Relaxed point defects in InAl3Zn2Se8 (P-4)

Each is one defect in a periodic cell, named by the atoms that it adds and removes. Nearby atoms may have rearranged, and its site needn't be the most stable one. Unless it was free, the lattice is the bulk crystal's, which may come from another functional.

One Se vacancy (Al12In4Se31Zn8, charge +2), relaxed in r2SCAN+rVV10:
55
Lattice="11.0937 0 0 0 11.0937 0 0 0 11.1402" pbc="T T T"
Se 7.119 1.511 1.409
Se 3.975 4.013 1.406
Se 9.491 4.113 1.392
Se 1.589 7.024 1.409
Se 7.093 7.06 1.366
Se 4.023 9.59 1.393
Se 9.632 9.656 1.558
Zn 5.613 2.849 2.795
Al 2.819 5.545 2.834
Al 8.281 5.615 2.85
Al 8.3 0.067 2.886
Zn 0.104 8.257 2.874
Zn 5.61 8.279 2.85
Zn 10.713 3.201 3.194
Al 3.232 10.711 3.26
Se 9.736 1.339 4.342
Se 4.239 1.415 4.29
Se 1.408 4.269 4.31
Se 6.889 4.297 4.303
Se 4.219 6.843 4.282
Se 9.742 6.869 4.279
Se 6.901 9.814 4.298
Se 1.386 9.791 4.37
Al 2.747 2.763 5.622
Al 8.27 2.804 5.601
Al 2.793 8.242 5.621
Al 8.326 8.331 5.561
Se 1.284 1.326 6.836
Se 6.791 1.358 6.809
Se 4.244 4.183 6.831
Se 9.788 4.195 6.831
Se 1.301 6.822 6.818
Se 6.865 6.899 6.813
Se 4.255 9.706 6.828
Se 9.813 9.739 6.818
Zn 2.81 0.012 8.247
Zn 8.267 0.007 8.197
Al 0.008 8.256 8.212
Al 5.517 2.769 8.287
Al 11.092 2.779 8.254
Zn 2.784 5.515 8.292
Zn 8.322 5.565 8.267
Al 5.568 8.292 8.263
Se 4.023 1.545 9.736
Se 9.507 1.614 9.688
Se 1.494 3.951 9.713
Se 7.043 3.998 9.668
Se 4.044 7.108 9.699
Se 9.602 7.125 9.707
Se 1.538 9.489 9.651
Se 7.07 9.537 9.671
In 10.737 10.772 10.727
In 5.6 0.017 11.094
In 5.53 5.522 11.108
In 0.027 5.561 11.101

One Se vacancy (Al12In4Se31Zn8, charge -2), loosely relaxed in r2SCAN+rVV10:
55
Lattice="11.0937 0 0 0 11.0937 0 0 0 11.1402" pbc="T T T"
In 11.06 5.485 0.025
In 5.453 11.049 0.031
In 0.704 0.202 0.278
Se 9.669 9.752 1.34
Se 7.067 1.463 1.407
Se 3.954 4.029 1.445
Se 1.509 7.033 1.43
Se 7.076 6.985 1.456
Se 9.752 3.937 1.604
Se 3.815 9.843 1.564
Al 2.24 0.508 2.792
Al 8.364 5.457 2.845
Zn 5.455 8.431 2.781
Zn 11.026 8.387 2.813
Al 8.357 11.067 2.811
Zn 5.541 2.726 2.859
Al 2.737 5.557 2.867
Zn 0.507 2.382 3.011
Se 4.1 1.334 4.246
Se 4.193 6.884 4.23
Se 9.654 1.282 4.317
Se 6.877 4.232 4.296
Se 9.703 6.86 4.26
Se 1.282 9.823 4.28
Se 6.885 9.804 4.252
Se 1.362 4.34 4.386
Al 8.268 8.31 5.517
Al 2.743 8.351 5.469
Al 8.274 2.729 5.56
Al 2.826 2.859 5.563
Se 1.317 6.874 6.746
Se 1.347 1.412 6.792
Se 9.769 4.129 6.826
Se 6.843 6.888 6.846
Se 4.258 9.709 6.759
Se 9.731 9.678 6.826
Se 6.852 1.325 6.9
Se 4.299 4.213 6.888
Al 11.082 8.261 8.209
Zn 2.736 11.021 8.199
Al 5.534 2.732 8.313
Al 11.07 2.711 8.285
Zn 8.324 5.493 8.27
Zn 2.771 5.591 8.262
Al 5.52 8.319 8.258
Zn 8.401 0.003 8.361
Se 1.48 9.457 9.541
Se 3.992 1.506 9.677
Se 7.053 3.949 9.723
Se 1.481 4.014 9.651
Se 9.59 7.047 9.689
Se 4.046 7.114 9.735
Se 6.986 9.546 9.698
Se 9.791 1.421 9.782
In 5.535 5.51 11.131

One Se vacancy (Al12In4Se31Zn8, charge +1, atomic moments summing to 0.5 μB), relaxed in r2SCAN+rVV10:
55
Lattice="11.0937 0 0 0 11.0937 0 0 0 11.1402" pbc="T T T"
In 0.221 0.219 0.099
Se 7.107 1.465 1.415
Se 3.978 4.02 1.405
Se 9.489 4.093 1.39
Se 1.542 7.017 1.415
Se 7.085 7.045 1.38
Se 4.024 9.568 1.383
Se 9.645 9.699 1.396
Zn 5.613 2.827 2.785
Al 2.792 5.545 2.822
Zn 11.087 8.319 2.799
Al 8.337 11.074 2.841
Al 8.282 5.594 2.852
Zn 5.594 8.267 2.864
Al 3.103 10.767 3.146
Zn 10.733 3.143 3.165
Se 9.727 1.307 4.32
Se 4.208 1.383 4.252
Se 1.398 4.255 4.301
Se 6.884 4.273 4.301
Se 4.184 6.835 4.284
Se 9.74 6.863 4.263
Se 1.343 9.781 4.333
Se 6.904 9.795 4.288
Al 2.742 2.745 5.608
Al 8.268 2.771 5.591
Al 2.759 8.258 5.609
Al 8.319 8.31 5.558
Se 1.293 1.322 6.835
Se 6.817 1.335 6.838
Se 4.236 4.166 6.825
Se 9.779 4.178 6.809
Se 6.85 6.884 6.809
Se 4.247 9.705 6.803
Se 9.792 9.723 6.817
Se 1.269 6.879 6.859
Al 5.545 8.292 8.249
Al 11.058 2.747 8.258
Al 5.519 2.753 8.283
Zn 2.774 5.532 8.273
Zn 8.326 5.551 8.259
Al 11.081 8.336 8.295
Zn 2.775 11.044 8.267
Zn 8.338 11.092 8.268
Se 4.017 1.53 9.716
Se 9.601 1.539 9.708
Se 1.49 3.952 9.678
Se 7.045 3.98 9.665
Se 4.035 7.103 9.699
Se 9.576 7.105 9.714
Se 7.057 9.51 9.658
Se 1.486 9.558 9.704
In 0.017 5.544 11.078
In 5.536 5.521 11.087
In 5.594 11.089 11.068

One Se vacancy (Al12In4Se31Zn8, charge -1, atomic moments summing to 0.5 μB), relaxed in r2SCAN+rVV10:
55
Lattice="11.0937 0 0 0 11.0937 0 0 0 11.1402" pbc="T T T"
In 11.07 5.497 0.009
In 5.477 11.074 0
In 0.474 0.223 0.318
Se 7.07 1.458 1.418
Se 3.973 4.03 1.433
Se 1.513 7.025 1.432
Se 9.638 9.698 1.357
Se 7.072 6.994 1.46
Se 3.831 9.813 1.512
Se 9.714 3.953 1.558
Al 2.347 0.345 2.767
Zn 11.03 8.333 2.835
Zn 5.454 8.396 2.806
Al 8.336 11.055 2.821
Zn 0.41 2.384 2.887
Zn 5.546 2.741 2.856
Al 2.741 5.54 2.852
Al 8.359 5.472 2.855
Se 4.081 1.321 4.219
Se 4.164 6.873 4.249
Se 9.717 1.257 4.28
Se 1.34 4.24 4.298
Se 6.894 4.223 4.304
Se 9.714 6.84 4.29
Se 1.264 9.817 4.281
Se 6.874 9.802 4.265
Al 8.331 2.74 5.542
Al 8.288 8.319 5.532
Al 2.741 8.36 5.497
Al 2.799 2.822 5.568
Se 1.33 1.387 6.816
Se 9.791 4.144 6.839
Se 4.282 4.204 6.847
Se 1.315 6.916 6.805
Se 6.843 6.905 6.835
Se 4.257 9.722 6.776
Se 9.756 9.699 6.844
Se 6.885 1.34 6.869
Zn 2.759 11.044 8.227
Al 11.088 2.729 8.299
Al 5.556 2.755 8.281
Zn 8.332 5.539 8.262
Zn 2.78 5.57 8.266
Al 0.004 8.318 8.278
Al 5.525 8.322 8.262
Zn 8.393 0.003 8.354
Se 4.021 1.54 9.669
Se 1.501 4.003 9.676
Se 7.068 3.971 9.694
Se 4.045 7.111 9.728
Se 9.595 7.076 9.71
Se 1.485 9.549 9.652
Se 7.002 9.546 9.7
Se 9.746 1.47 9.801
In 5.55 5.515 11.115

One Se vacancy (Al12In4Se31Zn8, charge -3, atomic moments summing to 0.4 μB), loosely relaxed in r2SCAN+rVV10:
55
Lattice="11.0937 0 0 0 11.0937 0 0 0 11.1402" pbc="T T T"
In 11.044 5.482 0.035
In 5.455 11.028 0.049
In 0.76 0.664 0.329
Se 7.071 1.438 1.422
Se 3.955 4.014 1.447
Se 1.513 7.018 1.442
Se 7.088 6.998 1.423
Se 9.802 9.867 1.367
Se 9.751 3.916 1.588
Se 3.809 9.826 1.585
Zn 5.459 8.391 2.73
Zn 0.534 2.241 2.843
Al 8.374 5.458 2.786
Zn 11.052 8.411 2.829
Al 8.388 11.055 2.831
Al 2.355 0.402 2.904
Zn 5.543 2.709 2.861
Al 2.732 5.535 2.879
Se 4.201 6.849 4.24
Se 9.705 6.857 4.233
Se 6.887 9.774 4.236
Se 4.17 1.323 4.327
Se 9.676 1.291 4.325
Se 6.882 4.248 4.263
Se 1.353 4.252 4.322
Se 1.319 9.756 4.377
Al 8.274 2.745 5.525
Al 2.759 8.28 5.523
Al 8.27 8.291 5.502
Al 2.819 2.844 5.565
Se 1.344 1.417 6.813
Se 6.821 1.35 6.84
Se 9.757 4.17 6.774
Se 1.299 6.839 6.785
Se 6.836 6.883 6.848
Se 9.728 9.649 6.814
Se 4.239 9.686 6.8
Se 4.287 4.211 6.887
Al 0.012 8.286 8.248
Zn 8.361 0.006 8.277
Al 5.533 2.727 8.305
Al 11.01 2.727 8.252
Zn 8.33 5.496 8.269
Zn 2.762 5.56 8.279
Al 5.521 8.309 8.277
Zn 2.696 10.998 8.251
Se 1.446 4.003 9.642
Se 1.376 9.559 9.633
Se 4.009 1.499 9.682
Se 9.641 1.482 9.669
Se 7.035 3.964 9.716
Se 9.589 7.048 9.693
Se 4.02 7.117 9.741
Se 6.994 9.552 9.684
In 5.524 5.521 11.136

One Zn vacancy (Al12In4Se32Zn7, charge -2), relaxed in r2SCAN+rVV10:
55
Lattice="11.0937 0 0 0 11.0937 0 0 0 11.1402" pbc="T T T"
In 5.574 5.536 0.004
In 5.527 11.085 0.007
In 0.089 0.048 0.083
In 11.016 5.491 0.074
Se 7.076 1.46 1.441
Se 4.011 4.091 1.446
Se 1.536 7.011 1.445
Se 7.081 7.047 1.449
Se 9.552 9.627 1.447
Se 1.488 1.542 1.544
Se 9.556 4.03 1.502
Se 3.993 9.612 1.463
Al 2.734 0.06 2.833
Al 8.336 5.503 2.821
Al 8.36 0.035 2.924
Zn 5.549 2.778 2.859
Al 2.724 5.511 2.927
Zn 0.004 8.323 2.859
Zn 5.547 8.325 2.861
Se 9.749 1.354 4.236
Se 1.334 4.192 4.246
Se 4.201 1.3 4.299
Se 6.879 4.263 4.312
Se 4.19 6.861 4.289
Se 9.716 6.855 4.284
Se 1.356 9.801 4.309
Se 6.884 9.796 4.306
Al 8.333 2.715 5.483
Al 2.756 2.829 5.491
Al 2.765 8.318 5.542
Al 8.317 8.326 5.54
Se 1.338 1.379 6.826
Se 4.249 4.175 6.845
Se 9.776 4.152 6.807
Se 1.307 6.903 6.828
Se 6.866 6.909 6.839
Se 4.238 9.717 6.834
Se 9.792 9.729 6.82
Se 6.854 1.364 6.851
Zn 2.774 0.009 8.27
Zn 8.343 0.011 8.267
Al 5.541 2.764 8.278
Al 11.09 2.764 8.255
Zn 2.774 5.542 8.268
Zn 8.354 5.53 8.256
Al 5.543 8.309 8.269
Al 11.088 8.314 8.266
Se 9.634 1.526 9.711
Se 4.036 1.564 9.722
Se 1.455 4.029 9.677
Se 7.051 3.993 9.681
Se 4.06 7.093 9.71
Se 9.605 7.094 9.696
Se 1.478 9.554 9.673
Se 7.026 9.556 9.675

One Zn vacancy (Al12In4Se32Zn7, charge -1, atomic moments summing to 0.6 μB), relaxed in r2SCAN+rVV10:
55
Lattice="11.0937 0 0 0 11.0937 0 0 0 11.1402" pbc="T T T"
In 0.082 0.037 0.064
In 11.042 5.487 0.072
Se 7.082 1.47 1.436
Se 3.998 4.068 1.447
Se 1.542 7.011 1.445
Se 7.072 7.037 1.435
Se 9.55 9.606 1.432
Se 9.526 4.027 1.532
Se 3.996 9.628 1.453
Se 1.406 1.542 1.625
Al 8.34 0.005 2.883
Al 2.75 0.051 2.851
Zn 5.547 2.775 2.861
Al 2.738 5.516 2.922
Al 8.3 5.538 2.863
Zn 0.006 8.321 2.856
Zn 5.544 8.326 2.86
Se 9.764 1.399 4.169
Se 1.334 4.198 4.244
Se 4.209 1.299 4.305
Se 6.859 4.269 4.324
Se 4.196 6.862 4.29
Se 9.722 6.857 4.292
Se 1.349 9.8 4.31
Se 6.896 9.801 4.309
Al 2.757 2.82 5.495
Al 8.327 2.756 5.498
Al 2.77 8.318 5.545
Al 8.315 8.321 5.55
Se 1.327 1.374 6.82
Se 6.876 1.361 6.835
Se 4.247 4.176 6.844
Se 9.794 4.158 6.806
Se 1.31 6.902 6.827
Se 6.863 6.9 6.837
Se 4.243 9.719 6.834
Se 9.795 9.741 6.813
Zn 2.775 0.009 8.262
Zn 8.342 0.005 8.274
Al 5.554 2.763 8.269
Al 11.092 2.759 8.261
Zn 2.777 5.54 8.274
Zn 8.363 5.536 8.25
Al 0.011 8.319 8.267
Al 5.54 8.304 8.267
Se 9.625 1.529 9.713
Se 4.047 1.564 9.712
Se 1.465 4.011 9.688
Se 7.062 4.001 9.681
Se 4.049 7.099 9.713
Se 9.615 7.088 9.702
Se 7.036 9.541 9.674
Se 1.494 9.557 9.68
In 5.547 5.526 11.131
In 5.543 11.082 11.124

One Al vacancy (Al11In4Se32Zn8, charge -3), relaxed in r2SCAN+rVV10:
55
Lattice="11.0937 0 0 0 11.0937 0 0 0 11.1402" pbc="T T T"
Se 1.493 1.433 1.433
Se 9.597 4.106 1.433
Se 7.068 7.004 1.442
Se 7.077 1.474 1.454
Se 3.991 4.073 1.456
Se 1.523 7.027 1.486
Se 4.014 9.64 1.456
Se 9.56 9.602 1.492
Al 2.746 0.016 2.883
Al 8.326 0.008 2.885
Zn 0.003 2.776 2.868
Zn 5.545 2.778 2.866
Al 2.747 5.536 2.894
Al 8.335 5.529 2.869
Zn -0.001 8.316 2.902
Zn 5.546 8.319 2.86
Se 4.181 1.318 4.277
Se 9.7 1.334 4.305
Se 1.367 4.226 4.334
Se 6.886 4.255 4.286
Se 9.722 6.844 4.324
Se 4.171 6.871 4.307
Se 1.335 9.816 4.342
Se 6.89 9.792 4.318
Al 8.337 2.851 5.646
Al 2.759 8.337 5.592
Al 8.313 8.315 5.588
Al 2.727 2.687 5.664
Se 6.84 1.345 6.84
Se 4.274 4.179 6.812
Se 1.324 6.907 6.848
Se 6.849 6.9 6.842
Se 4.249 9.726 6.846
Se 9.782 9.722 6.837
Se 1.262 1.445 6.916
Se 9.828 4.093 6.853
Zn 8.446 5.478 8.149
Zn 2.691 0.069 8.174
Zn 8.395 0.081 8.344
Al 5.541 2.762 8.27
Zn 2.76 5.464 8.337
Al 5.54 8.304 8.269
Al 11.086 8.307 8.281
Se 1.499 3.934 9.593
Se 4.053 1.543 9.721
Se 9.556 1.602 9.708
Se 7.046 4.016 9.662
Se 4.039 7.125 9.709
Se 9.616 7.067 9.709
Se 7.055 9.509 9.661
Se 1.484 9.558 9.677
In 10.97 0.043 11.02
In 0.154 5.457 11.01
In 5.527 5.522 11.091
In 5.582 11.082 11.087

One Al vacancy (Al11In4Se32Zn8, charge -2, atomic moments summing to 0.6 μB), relaxed in r2SCAN+rVV10:
55
Lattice="11.0937 0 0 0 11.0937 0 0 0 11.1402" pbc="T T T"
Se 1.497 1.44 1.428
Se 3.994 4.074 1.441
Se 9.594 4.099 1.425
Se 7.077 7.01 1.445
Se 4.012 9.625 1.45
Se 7.077 1.469 1.464
Se 1.516 7.003 1.46
Se 9.565 9.611 1.478
Al 2.748 0.006 2.868
Al 8.338 0.005 2.889
Zn -0.001 2.772 2.859
Zn 5.539 2.772 2.868
Al 2.747 5.532 2.884
Al 8.337 5.529 2.863
Zn 0.004 8.317 2.882
Zn 5.553 8.325 2.86
Se 4.17 1.307 4.281
Se 9.72 1.331 4.317
Se 1.355 4.227 4.323
Se 6.898 4.247 4.289
Se 9.73 6.841 4.318
Se 4.176 6.864 4.29
Se 1.342 9.812 4.337
Se 6.898 9.796 4.317
Al 2.746 2.721 5.635
Al 8.335 2.828 5.639
Al 2.764 8.324 5.577
Al 8.317 8.319 5.582
Se 6.839 1.341 6.831
Se 4.289 4.184 6.808
Se 1.317 6.904 6.843
Se 6.851 6.905 6.843
Se 4.236 9.725 6.841
Se 9.781 9.722 6.85
Se 9.811 4.113 6.889
Se 1.28 1.569 7.022
Zn 2.705 0.063 8.188
Zn 8.391 5.49 8.198
Zn 8.37 0.067 8.335
Al 5.55 2.76 8.267
Zn 2.769 5.475 8.299
Al 5.529 8.304 8.269
Al 11.091 8.307 8.285
Se 1.533 3.892 9.58
Se 4.072 1.533 9.715
Se 9.517 1.599 9.726
Se 7.034 4.005 9.684
Se 4.025 7.109 9.704
Se 9.614 7.067 9.709
Se 7.044 9.506 9.666
Se 1.482 9.566 9.677
In 10.985 0.047 11.022
In 0.122 5.448 10.999
In 5.536 5.539 11.099
In 5.583 11.072 11.105

One In vacancy (Al12In3Se32Zn8, charge -3), relaxed in r2SCAN+rVV10:
55
Lattice="11.0937 0 0 0 11.0937 0 0 0 11.1402" pbc="T T T"
Se 1.459 1.318 1.343
Se 9.65 9.76 1.349
Se 3.995 4.062 1.438
Se 7.102 7.026 1.428
Se 7.086 1.45 1.47
Se 9.6 4.052 1.477
Se 1.502 7.033 1.483
Se 4.024 9.632 1.49
Al 2.699 0.091 2.827
Zn 0.139 2.627 2.79
Zn 10.97 8.453 2.796
Al 8.396 10.989 2.822
Zn 5.54 2.738 2.854
Al 2.749 5.541 2.866
Al 8.342 5.54 2.855
Zn 5.572 8.331 2.864
Se 4.192 1.305 4.32
Se 9.708 1.319 4.285
Se 1.355 4.236 4.308
Se 6.887 4.259 4.286
Se 4.187 6.843 4.285
Se 9.722 6.862 4.291
Se 1.37 9.788 4.306
Se 6.895 9.793 4.334
Al 8.316 2.775 5.542
Al 2.783 2.781 5.573
Al 2.765 8.323 5.552
Al 8.307 8.309 5.577
Se 1.331 1.393 6.84
Se 6.867 1.365 6.833
Se 9.8 4.175 6.798
Se 1.301 6.919 6.827
Se 4.222 9.723 6.842
Se 9.773 9.692 6.833
Se 4.263 4.187 6.859
Se 6.84 6.892 6.866
Zn 8.46 0.112 8.321
Al 5.554 2.74 8.288
Al 11 2.693 8.314
Zn 8.373 5.529 8.267
Zn 2.766 5.58 8.269
Al 5.529 8.336 8.284
Al 0.08 8.399 8.335
Zn 2.639 10.976 8.344
Se 1.477 4.012 9.638
Se 7.047 9.573 9.644
Se 4.045 1.518 9.685
Se 7.061 3.982 9.694
Se 4.025 7.136 9.738
Se 9.615 7.089 9.691
Se 9.737 1.457 9.779
Se 1.311 9.672 9.79
In 0.013 5.536 11.123
In 5.547 5.541 11.114
In 5.556 11.078 11.133

One In vacancy (Al12In3Se32Zn8, charge -2, atomic moments summing to 0.6 μB), relaxed in r2SCAN+rVV10:
55
Lattice="11.0937 0 0 0 11.0937 0 0 0 11.1402" pbc="T T T"
Se 1.145 1.074 1.402
Se 3.989 4.051 1.42
Se 7.1 7.047 1.419
Se 9.953 9.994 1.415
Se 7.097 1.454 1.453
Se 9.578 4.058 1.456
Se 1.526 7.027 1.455
Se 4.01 9.629 1.47
Zn 0.047 2.676 2.839
Zn 5.555 2.759 2.836
Al 8.331 5.546 2.843
Zn 11.072 8.404 2.847
Al 2.677 0.003 2.858
Al 2.758 5.539 2.855
Zn 5.55 8.324 2.861
Al 8.413 11.078 2.858
Se 4.151 1.315 4.247
Se 1.349 4.224 4.276
Se 6.877 4.274 4.282
Se 4.191 6.832 4.286
Se 9.729 6.874 4.257
Se 6.932 9.792 4.274
Se 9.698 1.351 4.354
Se 1.38 9.759 4.378
Al 2.772 2.774 5.567
Al 8.283 2.81 5.585
Al 2.796 8.29 5.601
Al 8.319 8.314 5.569
Se 1.33 1.388 6.837
Se 6.833 1.361 6.826
Se 4.259 4.179 6.843
Se 9.8 4.202 6.802
Se 1.302 6.89 6.836
Se 4.257 9.731 6.836
Se 9.776 9.694 6.829
Se 6.849 6.903 6.855
Zn 8.447 0.113 8.299
Al 5.536 2.739 8.291
Al 11.002 2.7 8.304
Zn 2.768 5.548 8.275
Zn 8.37 5.547 8.274
Al 5.547 8.338 8.29
Al 0.078 8.387 8.326
Zn 2.66 10.977 8.327
Se 4.03 1.521 9.702
Se 1.482 3.985 9.658
Se 7.062 3.978 9.682
Se 4.024 7.133 9.725
Se 9.613 7.106 9.707
Se 7.07 9.572 9.659
Se 9.715 1.472 9.754
Se 1.337 9.657 9.762
In 0.013 5.533 11.105
In 5.551 5.542 11.081
In 5.557 11.078 11.114

One interstitial Se atom (Al12In4Se33Zn8, charge -2), loosely relaxed in r2SCAN+rVV10:
57
Lattice="11.0937 0 0 0 11.0937 0 0 0 11.1402" pbc="T T T"
In 5.561 5.512 0.025
In 5.564 11.08 0.038
In 0.04 0.078 0.093
Se 8.808 9.53 1.089
Se 1.807 1.881 1.288
Se 7.005 1.573 1.482
Se 3.982 4.127 1.455
Se 9.536 4.064 1.471
Se 1.43 7.024 1.456
Se 7.052 6.979 1.477
Se 3.986 9.675 1.511
Zn 10.491 8.231 2.399
Se 0.429 10.338 2.426
Zn 0.132 2.765 2.784
Al 8.287 11.065 2.787
Al 2.603 0.065 2.916
Zn 5.479 2.835 2.911
Al 8.286 5.521 2.902
Al 2.714 5.59 2.886
Zn 5.545 8.383 2.875
Se 9.703 1.358 4.221
Se 4.154 1.371 4.313
Se 4.25 6.798 4.271
Se 9.719 6.884 4.263
Se 1.322 4.306 4.357
Se 6.865 4.277 4.36
Se 6.871 9.844 4.358
Se 1.683 9.895 4.902
Al 8.322 2.781 5.533
Al 8.297 8.346 5.549
Al 2.772 2.832 5.578
Al 2.952 8.221 5.707
Se 6.876 1.37 6.823
Se 9.789 4.196 6.818
Se 6.877 6.888 6.838
Se 9.804 9.714 6.81
Se 1.322 1.433 6.873
Se 4.27 4.204 6.873
Se 1.371 6.839 6.889
Se 4.42 9.683 6.912
Zn 8.369 0.012 8.242
Al 0.052 8.319 8.244
Zn 2.818 11.046 8.192
Al 5.563 2.754 8.276
Al 11.083 2.797 8.284
Zn 2.817 5.546 8.344
Zn 8.334 5.539 8.269
Al 5.597 8.266 8.334
Se 1.477 9.603 9.638
Se 7.043 9.588 9.632
Se 4.08 1.52 9.679
Se 9.606 1.562 9.708
Se 1.505 3.986 9.691
Se 7.054 3.992 9.681
Se 9.627 7.084 9.673
Se 4.07 7.106 9.776
In 11.091 5.498 11.122

One interstitial Se atom (Al12In4Se33Zn8, charge -1, atomic moments summing to 0.6 μB), loosely relaxed in r2SCAN+rVV10:
57
Lattice="11.0937 0 0 0 11.0937 0 0 0 11.1402" pbc="T T T"
In 5.539 0.005 0.011
In 0.048 11.087 0.17
Se 8.991 9.559 1.051
Se 1.707 1.794 1.319
Se 7.043 1.535 1.446
Se 4.008 4.116 1.428
Se 1.456 6.986 1.388
Se 9.513 4.067 1.46
Se 7.048 7.004 1.467
Se 3.964 9.681 1.492
Zn 10.557 8.069 2.383
Se 0.403 10.189 2.729
Zn 0.062 2.779 2.818
Al 2.716 5.558 2.849
Al 8.311 11.068 2.789
Al 2.674 0.119 2.882
Zn 5.54 2.844 2.867
Al 8.263 5.52 2.895
Zn 5.537 8.39 2.861
Se 9.674 1.375 4.248
Se 4.225 6.809 4.235
Se 4.198 1.414 4.283
Se 1.318 4.303 4.334
Se 9.703 6.847 4.269
Se 6.89 9.841 4.322
Se 6.842 4.293 4.356
Se 1.793 10.034 4.916
Al 8.304 8.349 5.546
Al 2.787 2.848 5.566
Al 8.289 2.801 5.551
Al 2.943 8.194 5.688
Se 6.875 1.362 6.848
Se 9.788 4.19 6.819
Se 6.859 6.913 6.828
Se 9.813 9.725 6.799
Se 1.329 1.465 6.876
Se 4.266 4.221 6.874
Se 1.342 6.862 6.872
Se 4.362 9.707 6.91
Zn 8.324 5.546 8.239
Zn 2.784 11.09 8.241
Zn 8.392 0.019 8.273
Al 5.559 2.766 8.277
Al 11.067 2.79 8.299
Zn 2.791 5.549 8.334
Al 0.03 8.333 8.258
Al 5.582 8.289 8.327
Se 9.64 1.535 9.741
Se 4.057 1.556 9.693
Se 1.5 3.981 9.691
Se 7.066 4 9.675
Se 9.6 7.09 9.663
Se 1.48 9.586 9.671
Se 7.036 9.585 9.659
Se 4.052 7.12 9.757
In 5.562 5.535 11.117
In 11.054 5.478 11.082

One interstitial Zn atom (Al12In4Se32Zn9, charge +2), relaxed in r2SCAN+rVV10:
57
Lattice="11.0937 0 0 0 11.0937 0 0 0 11.1402" pbc="T T T"
Zn 2.774 2.773 0.001
In 11.002 5.63 0.068
In 5.657 10.985 0.061
Se 7.122 1.487 1.441
Se 1.548 7.057 1.433
Se 3.993 9.594 1.436
Se 1.42 1.402 1.502
Se 9.507 4.067 1.451
Se 4.115 4.153 1.505
Se 7.095 7.054 1.463
Se 9.539 9.593 1.469
Zn 5.636 2.708 2.929
Zn 11.01 2.844 2.926
Al 2.709 5.597 2.911
Al 8.302 5.562 2.905
Zn 0.001 8.323 2.887
Zn 5.548 8.325 2.885
Al 2.822 11.047 2.913
Al 8.326 11.087 2.901
Se 4.187 1.315 4.303
Se 9.745 1.299 4.321
Se 1.332 4.258 4.32
Se 6.881 4.265 4.342
Se 4.191 6.841 4.3
Se 9.742 6.849 4.313
Se 1.34 9.814 4.323
Se 6.883 9.809 4.328
Al 2.765 2.78 5.567
Al 8.323 2.779 5.568
Al 2.768 8.318 5.553
Al 8.317 8.323 5.564
Se 1.315 1.35 6.845
Se 6.846 1.355 6.819
Se 4.247 4.184 6.834
Se 9.811 4.183 6.831
Se 1.3 6.893 6.815
Se 6.845 6.894 6.817
Se 4.26 9.728 6.801
Se 9.81 9.733 6.814
Zn 8.331 -0.001 8.23
Al 11.039 2.706 8.245
Al 5.598 2.814 8.234
Zn 2.852 5.631 8.209
Zn 8.328 5.552 8.24
Al 5.55 8.316 8.246
Al 11.081 8.299 8.25
Zn 2.716 10.988 8.206
Se 4.146 1.419 9.643
Se 1.405 4.117 9.631
Se 7.078 9.522 9.648
Se 9.561 1.557 9.725
Se 7.077 3.982 9.689
Se 4.041 7.138 9.719
Se 9.563 7.117 9.693
Se 1.506 9.491 9.691
In 5.643 5.624 11.047
In 11.015 10.991 11.047

One interstitial Zn atom (Al12In4Se32Zn9, charge +1, atomic moments summing to 0.6 μB), relaxed in r2SCAN+rVV10:
57
Lattice="11.0937 0 0 0 11.0937 0 0 0 11.1402" pbc="T T T"
In 10.948 5.685 0.181
In 5.643 10.995 0.162
Se 1.419 1.395 1.51
Se 7.233 1.558 1.457
Se 9.414 3.97 1.461
Se 4.129 4.145 1.509
Se 7.095 7.033 1.48
Se 1.651 7.135 1.45
Se 3.92 9.485 1.462
Se 9.557 9.592 1.485
Al 8.358 0.023 2.906
Zn 5.687 2.705 2.929
Zn 10.966 2.835 2.927
Al 8.293 5.514 2.908
Al 2.738 5.623 2.908
Zn 0.044 8.319 2.891
Zn 5.527 8.301 2.9
Al 2.817 11.005 2.908
Se 4.19 1.311 4.27
Se 1.337 4.254 4.281
Se 9.74 6.841 4.287
Se 6.89 9.813 4.297
Se 9.771 1.279 4.378
Se 6.871 4.268 4.391
Se 4.212 6.812 4.356
Se 1.334 9.823 4.365
Al 2.767 2.779 5.538
Al 8.316 8.323 5.537
Al 8.327 2.77 5.581
Al 2.773 8.312 5.562
Se 1.308 1.364 6.82
Se 6.841 1.351 6.818
Se 4.236 4.194 6.807
Se 9.817 4.182 6.823
Se 1.296 6.892 6.808
Se 6.836 6.904 6.787
Se 4.253 9.734 6.804
Se 9.8 9.742 6.782
Al 11.065 2.728 8.25
Al 5.569 2.812 8.216
Zn 2.836 5.615 8.215
Zn 8.331 5.572 8.21
Al 5.569 8.331 8.241
Al 11.053 8.297 8.226
Zn 2.717 11.027 8.201
Zn 8.32 11.074 8.233
Se 4.138 1.433 9.621
Se 7.065 3.993 9.65
Se 9.542 7.134 9.645
Se 7.065 9.531 9.648
Se 9.575 1.55 9.701
Se 1.385 4.141 9.651
Se 4.054 7.132 9.696
Se 1.491 9.501 9.654
In 5.645 5.621 11.044
In 11.016 10.989 11.046
Zn 2.769 2.775 11.126
